Relaxed structures from a DFT study of B on C's site next to a vacancy of C in C (Fd-3m)

They can include metastable forms and reference structures, such as a clean host or a free molecule. Learned potentials proposed many of the starting structures, and made any amorphous part.

A periodic cell (BC254, charge +1), relaxed in r2SCAN:
255
Lattice="-7.1201 7.1201 7.1201 7.1201 -7.1201 7.1201 7.1201 7.1201 -7.1201" pbc="T T T"
C 6.23 6.229 -6.23
C 7.12 5.339 -5.339
C 5.34 7.12 -5.34
C 6.229 4.45 -4.449
C 4.45 6.23 -4.45
C 3.559 3.56 -3.56
C 7.117 3.56 -3.559
C 5.339 5.34 -3.56
C 3.56 7.121 -3.56
C 2.669 2.67 -2.67
C 6.228 2.669 -2.67
C 4.45 4.45 -2.67
C 8.007 4.45 -2.669
C 2.671 6.232 -2.671
C 6.229 6.23 -2.67
C 4.449 8.01 -2.67
C 2.669 9.79 -2.669
C 3.559 1.779 -1.779
C 7.119 1.781 -1.781
C 10.671 1.776 -1.77
C 1.78 3.561 -1.78
C 5.338 3.559 -1.78
C 8.89 3.571 -1.772
C 3.557 5.34 -1.781
C 7.116 5.342 -1.778
C 5.338 7.121 -1.78
C 3.559 8.9 -1.781
C 1.78 10.679 -1.779
C 2.669 0.889 -0.889
C 6.229 0.89 -0.89
C 9.782 0.892 -0.883
C 0.892 2.671 -0.887
C 4.449 2.669 -0.89
C 8.008 2.667 -0.889
C 2.67 4.45 -0.89
C 6.228 4.448 -0.891
C 0.889 6.231 -0.89
C 4.452 6.229 -0.891
C 2.669 8.009 -0.891
C 0.889 9.792 -0.889
C -0.001 0 0
C 3.56 -0.001 0.002
C 7.121 0.003 -0.002
C 10.678 0.001 0.002
C 1.781 1.78 0.002
C 5.339 1.78 0
C 8.896 1.78 0.004
C -0.002 3.561 0.002
C 3.559 3.559 0
C 7.118 3.561 0.001
C 1.777 5.337 -0.002
C 5.339 5.336 -0.003
C 3.548 7.112 -0.009
C 1.77 8.889 -0.008
C 0 10.679 0.002
C 2.671 -0.894 0.893
C 6.23 -0.889 0.89
C 9.789 -0.89 0.891
C 0.89 0.889 0.89
C 4.449 0.89 0.891
C 8.007 0.891 0.893
C 11.569 0.89 0.891
C -0.891 2.67 0.891
C 2.67 2.669 0.891
C 6.229 2.669 0.891
C 9.788 2.67 0.892
C 0.888 4.45 0.891
C 4.449 4.449 0.89
C 8.008 4.449 0.891
C -0.892 6.232 0.893
C 2.669 6.229 0.89
C 6.227 6.223 0.883
C 0.887 8.009 0.89
C 4.458 8.019 0.904
C -0.891 9.79 0.891
C 2.685 9.79 0.907
C 0.893 11.568 0.893
C 3.489 8.825 1.71
C 3.565 -1.781 1.787
C 7.127 -1.771 1.77
C 10.68 -1.78 1.781
C 1.78 -0.001 1.781
C 5.339 0.002 1.781
C 8.899 0.001 1.779
C -0.001 1.779 1.78
C 3.559 1.78 1.781
C 7.118 1.78 1.782
C 10.679 1.78 1.78
C -1.781 3.56 1.78
C 1.779 3.559 1.781
C 5.339 3.56 1.781
C 8.899 3.56 1.781
C -0.002 5.34 1.779
C 3.559 5.339 1.781
C 7.118 5.339 1.78
C -1.782 7.121 1.782
C 1.77 7.112 1.77
C 5.343 7.11 1.772
C -0.003 8.9 1.781
C -1.781 10.68 1.781
C 1.78 10.674 1.787
C 9.79 -2.669 2.67
C 0.889 -0.891 2.669
C 4.45 -0.891 2.672
C 8.01 -0.889 2.673
C -0.891 0.89 2.67
C 2.669 0.89 2.671
C 6.229 0.891 2.671
C 9.789 0.89 2.671
C -2.671 2.67 2.671
C 0.889 2.669 2.67
C 4.449 2.67 2.671
C 8.009 2.67 2.671
C -0.892 4.45 2.671
C 2.668 4.449 2.67
C 6.229 4.45 2.671
C -2.671 6.23 2.671
C 0.888 6.229 2.673
C 4.449 6.23 2.67
C -0.892 8.01 2.671
C 2.682 8.019 2.68
C -2.671 9.79 2.671
C 0.889 9.789 2.672
C 7.129 -3.552 3.565
C 3.489 -3.49 3.635
C 1.77 -1.772 3.571
C 5.337 -1.779 3.558
C 8.903 -1.777 3.561
C -0.002 0.001 3.562
C 3.559 0.002 3.561
C 7.118 0 3.56
C -1.781 1.78 3.56
C 1.779 1.78 3.56
C 5.339 1.78 3.561
C 8.899 1.78 3.56
C -3.561 3.559 3.56
C -0.002 3.559 3.56
C 3.559 3.56 3.56
C 7.119 3.56 3.561
C -1.781 5.34 3.56
C 1.776 5.336 3.561
C 5.339 5.34 3.56
C -3.561 7.12 3.561
C -0.001 7.121 3.56
C 3.551 7.11 3.565
C -1.781 8.9 3.561
C 1.778 8.902 3.558
C 4.458 -2.683 4.441
C 8.016 -2.663 4.448
C -0.891 2.669 4.45
C 0.887 4.448 4.449
C 2.661 6.223 4.448
C 6.228 6.231 4.449
C 2.682 9.781 4.441
C 6.238 -4.407 4.46
C 2.669 -0.889 4.451
C 6.229 -0.891 4.45
C 0.888 0.89 4.45
C 4.449 0.891 4.45
C 8.009 0.89 4.45
C 2.669 2.669 4.45
C 6.229 2.671 4.451
C -2.671 4.45 4.451
C 4.449 4.45 4.451
C 8.01 4.45 4.451
C -4.451 6.229 4.451
C -0.891 6.23 4.45
C -2.672 8.01 4.451
C 0.89 8.01 4.45
C 4.406 8.001 4.46
C 7.123 -5.337 5.345
C 3.548 -1.771 5.349
C 7.119 -1.779 5.34
C 1.777 0.003 5.342
C 5.338 0 5.339
C 8.897 -0.002 5.337
C -0.002 1.781 5.34
C 3.56 1.781 5.34
C 7.118 1.778 5.34
C -1.781 3.56 5.339
C 1.779 3.561 5.339
C 5.34 3.56 5.341
C -3.56 5.339 5.342
C 0 5.342 5.337
C 3.558 5.339 5.34
C 7.119 5.34 5.341
C -5.341 7.12 5.341
C -1.78 7.121 5.34
C 1.778 7.12 5.34
C 5.335 7.116 5.345
C 5.343 -3.552 5.35
C 6.228 -6.229 6.229
C 4.449 -4.45 6.231
C 2.669 -2.67 6.232
C 6.227 -2.663 6.237
C 0.889 -0.89 6.23
C 4.452 -0.889 6.231
C -0.891 0.89 6.231
C 2.671 0.891 6.229
C 6.229 0.89 6.23
C -2.67 2.669 6.231
C 0.89 2.667 6.229
C 4.45 2.67 6.23
C -4.449 4.448 6.234
C 2.669 4.449 6.23
C -0.89 4.45 6.229
C 6.23 4.45 6.231
C -6.231 6.23 6.231
C -2.673 6.23 6.231
C 0.888 6.23 6.231
C 4.448 6.227 6.234
C 5.339 -5.34 7.121
C 3.559 -3.561 7.122
C 1.777 -1.778 7.123
C 5.339 -1.777 7.124
C -0.001 0 7.12
C 3.557 0.001 7.121
C 7.116 -0.002 7.119
C -1.784 1.782 7.119
C 1.783 1.78 7.117
C 5.339 1.78 7.12
C -3.555 3.554 7.121
C 0.007 3.571 7.111
C 3.56 3.56 7.121
C -5.339 5.338 7.122
C -1.77 5.349 7.112
C 1.782 5.342 7.118
C 5.339 5.338 7.122
C 4.449 -2.669 8.012
C 2.67 -0.89 8.011
C 0.896 0.892 8.003
C 4.45 0.89 8.011
C -0.901 2.661 8.024
C 2.67 2.67 8.01
C -2.671 4.434 8.027
C 4.45 4.449 8.011
C 0.89 4.45 8.01
C -1.707 3.63 8.83
C 3.559 -1.78 8.901
C 1.78 0.001 8.9
C 0.009 1.776 8.892
C 3.559 1.78 8.901
C 1.78 3.56 8.901
C -0.882 0.881 9.747
C 2.67 -2.671 9.791
C 0.892 -0.893 9.789
C 2.669 0.89 9.791
C 0.889 2.67 9.79
C -4.435 4.434 9.791
C -0.901 4.437 9.8
C 1.781 -1.782 10.681
C 0.003 -0.004 10.677
C 1.779 1.78 10.68
B -1.708 1.707 10.754
C 0.888 0.891 11.569

A periodic cell (BC254, net moment 1 μB), relaxed in r2SCAN:
255
Lattice="-7.1201 7.1201 7.1201 7.1201 -7.1201 7.1201 7.1201 7.1201 -7.1201" pbc="T T T"
C 6.23 6.23 -6.23
C 7.12 5.34 -5.339
C 5.34 7.12 -5.341
C 6.23 4.449 -4.45
C 4.451 6.229 -4.45
C 7.12 3.559 -3.56
C 5.341 5.338 -3.56
C 3.559 7.118 -3.56
C 5.339 8.9 -3.56
C 6.231 2.668 -2.669
C 9.789 2.67 -2.669
C 4.455 4.444 -2.669
C 8.009 4.45 -2.67
C 2.681 6.215 -2.666
C 6.229 6.23 -2.67
C 4.448 8.009 -2.671
C 3.559 1.778 -1.779
C 7.12 1.779 -1.778
C 10.678 1.78 -1.779
C 1.78 3.558 -1.78
C 5.342 3.557 -1.78
C 8.899 3.559 -1.779
C 3.567 5.331 -1.782
C 7.119 5.34 -1.78
C 1.788 7.075 -1.775
C 5.339 7.12 -1.78
C 3.556 8.897 -1.783
C 2.668 0.89 -0.89
C 6.229 0.89 -0.886
C 9.788 0.89 -0.887
C 0.889 2.669 -0.891
C 4.449 2.67 -0.89
C 8.009 2.669 -0.887
C 11.569 2.669 -0.89
C 2.671 4.447 -0.889
C 9.788 4.45 -0.89
C 6.229 4.45 -0.891
C 0.895 6.22 -0.883
C 4.451 6.228 -0.89
C 2.672 8.003 -0.889
C 4.448 9.789 -0.89
C 2.668 11.569 -0.89
C -0.001 0 0
C 3.557 0 0
C 7.12 0.001 0.008
C 10.681 0 -0.001
C 1.778 1.78 0
C 5.338 1.781 0.001
C 8.897 1.778 0.006
C 0.001 3.56 -0.001
C 3.559 3.559 0.001
C 7.119 3.562 -0.001
C 1.777 5.332 0.006
C 5.339 5.341 0
C 3.561 7.119 0.002
C 1.776 8.898 -0.004
C 5.338 8.9 0.001
C -0.003 10.682 0.002
C 1.779 12.46 0.001
C 2.669 -0.889 0.891
C 6.237 -0.882 0.903
C 0.888 0.89 0.89
C 4.441 0.895 0.887
C 8.004 0.885 0.901
C 11.573 0.89 0.887
C 2.666 2.671 0.89
C 6.224 2.677 0.886
C 9.789 2.67 0.889
C 0.889 4.447 0.893
C 4.447 4.453 0.89
C 8.009 4.454 0.887
C -0.89 6.231 0.889
C 2.668 6.229 0.891
C 6.229 6.231 0.89
C 0.888 8.009 0.888
C 4.45 8.01 0.891
C -0.892 9.789 0.891
C 2.668 9.789 0.888
C 0.889 11.571 0.891
C 3.562 -1.777 1.783
C 7.128 -1.773 1.796
C 1.779 0 1.781
C 5.346 0.009 1.796
C 8.896 -0.001 1.794
C -0.001 1.78 1.78
C 3.554 1.784 1.78
C 7.118 1.777 1.794
C 10.685 1.777 1.774
C -1.781 3.56 1.78
C 1.776 3.56 1.782
C 5.335 3.564 1.78
C 8.896 3.566 1.774
C -0.002 5.34 1.78
C 3.557 5.342 1.781
C 7.119 5.341 1.78
C -1.781 7.119 1.78
C 1.778 7.12 1.78
C 5.339 7.121 1.781
C -0.001 8.899 1.78
C 3.559 8.901 1.78
C -1.779 10.678 1.781
C 1.779 10.68 1.78
C 8.091 -0.972 2.626
C 6.146 0.972 2.626
C 2.67 -2.669 2.67
C 6.236 -2.668 2.673
C 0.889 -0.89 2.671
C 4.451 -0.883 2.673
C -0.891 0.89 2.67
C 2.667 0.891 2.67
C 9.797 0.892 2.66
C 0.888 2.67 2.671
C 4.432 2.685 2.669
C 8.01 2.678 2.66
C -0.891 4.45 2.671
C 2.664 4.454 2.671
C 6.228 4.452 2.671
C -2.671 6.23 2.671
C 0.888 6.231 2.67
C 4.448 6.231 2.671
C -0.89 8.009 2.67
C 2.669 8.011 2.67
C -2.667 9.785 2.671
C 0.89 9.79 2.67
C 8.903 1.784 3.514
C 3.561 -3.558 3.558
C 7.121 -3.56 3.561
C 1.779 -1.78 3.56
C 5.358 -1.761 3.557
C 8.911 -1.79 3.56
C -0.001 0 3.56
C 3.559 0.003 3.561
C 1.777 1.781 3.561
C 5.329 1.792 3.56
C -3.56 3.561 3.559
C -0.002 3.56 3.561
C 3.55 3.568 3.561
C 7.117 3.56 3.56
C -1.781 5.34 3.561
C 1.776 5.343 3.561
C 5.337 5.342 3.56
C 8.899 5.34 3.56
C -3.561 7.119 3.561
C -0.001 7.12 3.561
C 3.558 7.121 3.56
C -1.778 8.897 3.561
C 1.779 8.901 3.56
C -3.553 10.672 3.561
C 6.23 -4.451 4.45
C 8.013 -2.674 4.447
C 2.668 -0.889 4.45
C 4.445 0.894 4.447
C 9.789 2.671 4.444
C 8.008 4.449 4.449
C 6.229 6.23 4.45
C 4.447 -2.672 4.455
C 6.185 -0.934 4.499
C 0.888 0.89 4.45
B 8.067 0.948 4.514
C -0.892 2.671 4.451
C 2.666 2.672 4.45
C 6.214 2.682 4.454
C -2.67 4.451 4.451
C 0.887 4.451 4.451
C 4.443 4.456 4.451
C -4.451 6.229 4.451
C -0.891 6.23 4.452
C 2.667 6.232 4.451
C -2.67 8.009 4.451
C 0.889 8.01 4.452
C 4.448 8.011 4.45
C -4.449 9.787 4.45
C 7.12 -5.341 5.34
C 5.34 -3.559 5.339
C 3.56 -1.779 5.339
C 7.13 -1.767 5.327
C 1.778 0.001 5.34
C 5.352 0.011 5.327
C -0.002 1.78 5.34
C 3.557 1.781 5.34
C 7.074 1.789 5.345
C -1.782 3.561 5.342
C 1.777 3.56 5.341
C 5.33 3.568 5.338
C 8.896 3.557 5.337
C -3.56 5.339 5.342
C -0.001 5.341 5.343
C 3.556 5.343 5.34
C 7.119 5.34 5.34
C -5.341 7.119 5.34
C -1.78 7.12 5.343
C 1.778 7.121 5.342
C 5.339 7.121 5.34
C 6.23 -6.23 6.229
C 6.225 -2.674 6.231
C 0.889 -0.889 6.229
C 4.445 -0.894 6.231
C -0.892 0.89 6.23
C 2.668 0.89 6.229
C 6.219 0.896 6.237
C 0.889 2.669 6.23
C 4.446 2.672 6.231
C 8.002 2.673 6.232
C 2.668 4.45 6.23
C -0.891 4.452 6.234
C 6.227 4.452 6.23
C -6.231 6.23 6.23
C -2.67 6.231 6.234
C 0.889 6.231 6.234
C 4.449 6.23 6.229
C 5.341 -5.341 7.118
C 3.559 -3.56 7.119
C 1.778 -1.778 7.118
C 5.34 -1.779 7.118
C -0.001 0 7.12
C 3.559 0.002 7.119
C 7.119 0 7.117
C 1.779 1.779 7.12
C 5.331 1.778 7.126
C -3.561 3.56 7.12
C -0.001 3.558 7.121
C 3.558 3.56 7.121
C -1.778 5.344 7.128
C 1.78 5.339 7.121
C 5.339 5.341 7.12
C 6.228 -4.45 8.009
C 4.448 -2.671 8.01
C 2.669 -0.891 8.009
C 0.889 0.89 8.01
C 4.446 0.89 8.013
C -0.891 2.671 8.011
C 2.67 2.667 8.01
C 0.894 4.442 8.007
C 4.451 4.448 8.01
C -2.669 4.452 8.013
C 2.676 6.225 8.007
C 3.559 -1.779 8.9
C 1.779 0 8.9
C -0.001 1.78 8.901
C 3.558 1.777 8.902
C -1.779 3.563 8.903
C 1.783 3.555 8.9
C 3.563 5.336 8.9
C 4.45 -4.451 9.789
C 2.668 -2.669 9.789
C 0.889 -0.89 9.79
C -0.891 0.89 9.791
C 2.669 0.889 9.791
C -2.67 2.671 9.79
C 0.89 2.668 9.79
C 2.684 4.433 9.789
C -0.001 0 10.68
C -1.781 1.78 10.68
C 1.779 1.778 10.681
C 0.889 0.889 11.57

A periodic cell (BC254, charge -1, net moment 2 μB), relaxed in r2SCAN:
255
Lattice="-7.1201 7.1201 7.1201 7.1201 -7.1201 7.1201 7.1201 7.1201 -7.1201" pbc="T T T"
C 6.23 6.229 -6.23
C 7.119 5.34 -5.34
C 5.341 7.118 -5.34
C 6.229 4.45 -4.449
C 4.449 6.229 -4.449
C 7.118 3.56 -3.558
C 5.339 5.339 -3.558
C 3.559 7.119 -3.559
C 6.228 2.67 -2.667
C 9.788 2.672 -2.67
C 4.449 4.449 -2.667
C 8.009 4.451 -2.668
C 2.67 6.229 -2.669
C 6.23 6.23 -2.668
C 4.45 8.009 -2.67
C 2.671 9.787 -2.668
C 7.119 1.781 -1.779
C 10.677 1.781 -1.779
C 5.341 3.562 -1.775
C 8.901 3.561 -1.78
C 3.56 5.34 -1.779
C 7.121 5.342 -1.776
C 1.779 7.119 -1.779
C 5.34 7.122 -1.78
C 3.56 8.899 -1.779
C 1.778 10.67 -1.77
C 6.228 0.892 -0.889
C 9.788 0.89 -0.888
C 13.347 0.89 -0.889
C 4.45 2.671 -0.889
C 8.01 2.672 -0.888
C 2.671 4.449 -0.889
C 6.235 4.456 -0.881
C 0.89 6.229 -0.889
C 4.45 6.232 -0.888
C 2.669 8.009 -0.888
C 0.889 9.784 -0.884
C 2.668 11.568 -0.889
C 7.118 0.001 0.001
C 10.677 -0.001 0.004
C 1.779 1.779 -0.003
C 5.341 1.785 0.003
C 8.901 1.78 0.002
C 0 3.56 0
C 3.564 3.562 0.003
C 7.131 3.567 0.008
C 1.78 5.339 0.001
C 5.346 5.352 0.008
C -0.001 7.118 0.002
C 3.558 7.122 0.002
C 1.778 8.898 0.004
C -0.001 10.68 0.001
C 1.778 12.46 -0.001
C 2.668 -0.89 0.889
C 6.229 -0.889 0.89
C 9.787 -0.89 0.893
C 0.889 0.889 0.889
C 4.449 0.892 0.889
C 8.009 0.891 0.891
C 11.571 0.887 0.892
C -0.891 2.67 0.89
C 2.671 2.67 0.889
C 6.235 2.679 0.896
C 9.797 2.663 0.894
C 0.89 4.45 0.89
C 4.458 4.456 0.896
C 8.056 4.453 0.893
C -0.891 6.229 0.891
C 2.67 6.23 0.891
C 6.232 6.277 0.893
C 0.889 8.008 0.893
C 4.442 8.018 0.894
C -0.891 9.79 0.891
C 2.666 9.792 0.892
C 0.888 11.571 0.89
C 3.558 -1.779 1.779
C 7.119 -1.78 1.78
C 10.679 -1.781 1.782
C 1.779 0 1.779
C 5.339 0.001 1.78
C 8.899 0 1.782
C 0 1.78 1.779
C 3.56 1.781 1.781
C 7.121 1.783 1.783
C 10.685 1.775 1.78
C -1.78 3.56 1.78
C 1.78 3.56 1.78
C 5.346 3.567 1.793
C 8.914 3.552 1.777
C -0.001 5.34 1.781
C 3.562 5.342 1.783
B 7.118 5.339 1.779
C 1.779 7.12 1.782
C 5.331 7.136 1.777
C -0.002 8.9 1.782
C 3.554 8.906 1.78
C -1.781 10.68 1.781
C 1.777 10.682 1.781
C 2.667 -2.668 2.67
C 6.23 -2.67 2.67
C 9.788 -2.672 2.671
C 0.889 -0.89 2.67
C 4.449 -0.889 2.669
C 8.009 -0.89 2.671
C -0.889 0.888 2.67
C 2.67 0.891 2.669
C 6.23 0.891 2.671
C 9.79 0.889 2.671
C -2.665 2.664 2.671
C 0.89 2.671 2.669
C 4.45 2.672 2.672
C 8.011 2.672 2.672
C 9.788 4.444 2.674
C -0.891 4.451 2.67
C 2.67 4.451 2.671
C 6.232 4.453 2.717
C 0.889 6.23 2.671
C 4.451 6.232 2.672
C -0.893 8.01 2.671
C 2.668 8.011 2.671
C 6.222 8.01 2.674
C 0.888 9.791 2.671
C 3.556 -3.556 3.559
C 1.778 -1.779 3.56
C 5.341 -1.78 3.558
C 8.899 -1.781 3.561
C 0 0 3.56
C 3.559 0 3.56
C 7.12 0 3.56
C -1.778 1.778 3.559
C 1.779 1.781 3.56
C 5.34 1.78 3.563
C 8.899 1.779 3.561
C -3.551 3.55 3.559
C -0.001 3.562 3.558
C 3.558 3.561 3.563
C 7.116 3.552 3.576
C -1.783 5.34 3.559
C 1.779 5.341 3.56
C 5.331 5.337 3.576
C 8.941 5.262 3.602
C -0.002 7.12 3.561
C 3.558 7.121 3.561
C 7.041 7.162 3.603
C -1.784 8.899 3.561
C 1.778 8.901 3.561
C 4.451 -2.668 4.448
C 8.009 -2.672 4.45
C 2.67 -0.889 4.449
C 6.231 -0.89 4.449
C 0.89 0.891 4.449
C 4.45 0.89 4.449
C -0.89 2.672 4.448
C 2.669 2.672 4.449
C 0.889 4.452 4.449
C -0.893 6.231 4.45
C -2.679 8.006 4.446
C 6.227 -4.449 4.45
C 8.01 0.889 4.452
C 6.232 2.663 4.459
C -2.67 4.448 4.45
C 8.013 4.444 4.45
C 4.442 4.453 4.459
C 2.668 6.231 4.452
C 6.222 6.234 4.45
C 0.888 8.011 4.451
C 4.446 8.012 4.452
C 7.117 -5.339 5.341
C 5.34 -3.559 5.34
C 8.899 -3.563 5.339
C 3.564 -1.78 5.335
C 7.12 -1.781 5.34
C 1.779 0.001 5.34
C 5.342 -0.001 5.338
C -0.001 1.786 5.335
C 3.56 1.781 5.339
C 7.119 1.775 5.346
C -1.78 3.561 5.34
C 1.778 3.564 5.338
C 5.338 3.559 5.344
C -3.561 5.339 5.341
C -0.002 5.341 5.34
C 3.554 5.34 5.346
C 7.119 5.341 5.336
C -1.784 7.12 5.339
C 1.778 7.121 5.341
C -3.564 8.897 5.338
C 5.329 7.119 5.35
C 8.008 -4.451 6.23
C 4.45 -4.45 6.231
C 2.677 -2.667 6.224
C 6.229 -2.67 6.231
C 0.891 -0.888 6.233
C 4.455 -0.889 6.225
C -0.888 0.898 6.224
C 2.671 0.892 6.227
C 6.231 0.887 6.232
C -2.671 2.671 6.231
C 0.889 2.676 6.225
C 4.449 2.67 6.232
C -0.891 4.451 6.231
C 2.666 4.452 6.232
C 6.23 4.451 6.229
C -2.672 6.229 6.23
C 0.888 6.231 6.231
C 4.443 6.231 6.236
C 8.007 6.228 6.225
C -4.456 8.006 6.223
C 5.34 -5.341 7.121
C 3.562 -3.561 7.12
C 1.794 -1.783 7.113
C 5.34 -1.78 7.12
C -0.004 0.015 7.113
C 3.569 -0.001 7.111
C -1.782 1.783 7.12
C 1.778 1.79 7.111
C 5.34 1.779 7.121
C -3.562 3.561 7.121
C -0.001 3.561 7.12
C 3.558 3.561 7.121
C -1.781 5.341 7.12
C 1.777 5.34 7.122
C 5.338 5.34 7.121
C -3.563 7.12 7.117
C 7.119 7.119 7.119
C 4.447 -2.669 8.011
C 2.668 -0.886 8.004
C 0.893 0.89 8.004
C 4.45 0.89 8.009
C -0.89 2.669 8.011
C 2.668 2.671 8.009
C 0.888 4.45 8.011
C -2.671 4.451 8.011
C 4.449 4.45 8.011
C 1.821 0.042 8.822
C 3.554 -1.779 8.901
C 5.337 -0.001 8.901
C -0.001 1.776 8.901
C 3.56 1.781 8.899
C -1.782 3.561 8.9
C 1.778 3.558 8.901
C 4.444 -0.892 9.788
C 2.65 0.872 9.777
C -2.677 2.676 9.791
C 0.887 2.665 9.788
C 4.448 2.669 9.79
C 3.546 -0.009 10.672
C -1.791 1.79 10.68
C 1.77 1.767 10.672
C -0.001 3.558 10.68
C 3.557 3.557 10.681
C 2.65 -0.903 11.552
C 0.876 0.872 11.552
C 2.664 2.662 11.566
C 1.77 -0.009 12.448
